Relaxed surfaces of AgScP2S6 (P-31c)

Miller indices refer to the conventional cell with roughly a = 6.2 Å, c = 12.9 Å. A slab's termination, or an adsorbate's site, needn't be the most stable one. Unless it was free, the lattice is the bulk crystal's, which may come from another functional.

A (0001) slab (2 Ag, 4 P, 12 S and 2 Sc atoms), relaxed in r2SCAN+rVV10:
20
Lattice="6.1011 0 0 -3.0506 5.2837 0 0 0 24.4867" pbc="T T F"
S 1.968 0.149 7.301
S 4.988 1.63 7.301
S 2.196 3.505 7.301
P 3.051 1.761 7.872
Sc 0 0 8.983
Ag 0 3.522 8.99
P 3.051 1.761 10.09
S 4.133 0.148 10.664
S 1.112 1.63 10.664
S 3.906 3.505 10.664
S -0.856 1.778 13.823
S 1.938 3.654 13.823
S -1.083 5.136 13.823
P 0 3.522 14.396
Sc 0 0 15.503
Ag 3.051 1.761 15.497
P 0 3.522 16.614
S 0.855 1.778 17.186
S -1.938 3.654 17.186
S 1.083 5.135 17.186

A (0001) slab (4 Ag, 8 P, 24 S and 4 Sc atoms), relaxed in r2SCAN+rVV10 with the first 20 atoms held:
40
Lattice="6.1011 0 0 -3.0506 5.2837 0 0 0 37.0186" pbc="T T F"
S -0.846 1.78 13.716
S 1.932 3.661 13.716
S -1.086 5.126 13.716
P 0 3.522 14.281
Sc 0 0 15.376
Ag 3.051 1.761 15.376
P 0 3.522 16.472
S 0.846 1.78 17.037
S -1.932 3.661 17.037
S 1.086 5.126 17.037
S 1.964 0.158 19.982
S 4.982 1.622 19.982
S 2.205 3.504 19.982
P 3.051 1.761 20.547
Sc 0 0 21.642
Ag 0 3.522 21.642
P 3.051 1.761 22.738
S 4.137 0.158 23.303
S 1.119 1.622 23.303
S 3.896 3.504 23.303
S 1.969 0.149 7.197
S 4.988 1.631 7.197
S 2.195 3.505 7.197
P 3.051 1.761 7.769
Sc 0 0 8.88
Ag 0 3.522 8.89
P 3.051 1.761 9.986
S 4.133 0.149 10.562
S 1.113 1.63 10.562
S 3.906 3.505 10.562
S -0.855 1.779 26.456
S 1.938 3.654 26.456
S -1.082 5.135 26.456
P 0 3.522 27.032
Sc 0 0 28.139
Ag 3.051 1.761 28.129
P 0 3.522 29.249
S 0.856 1.779 29.822
S -1.938 3.653 29.822
S 1.082 5.135 29.822
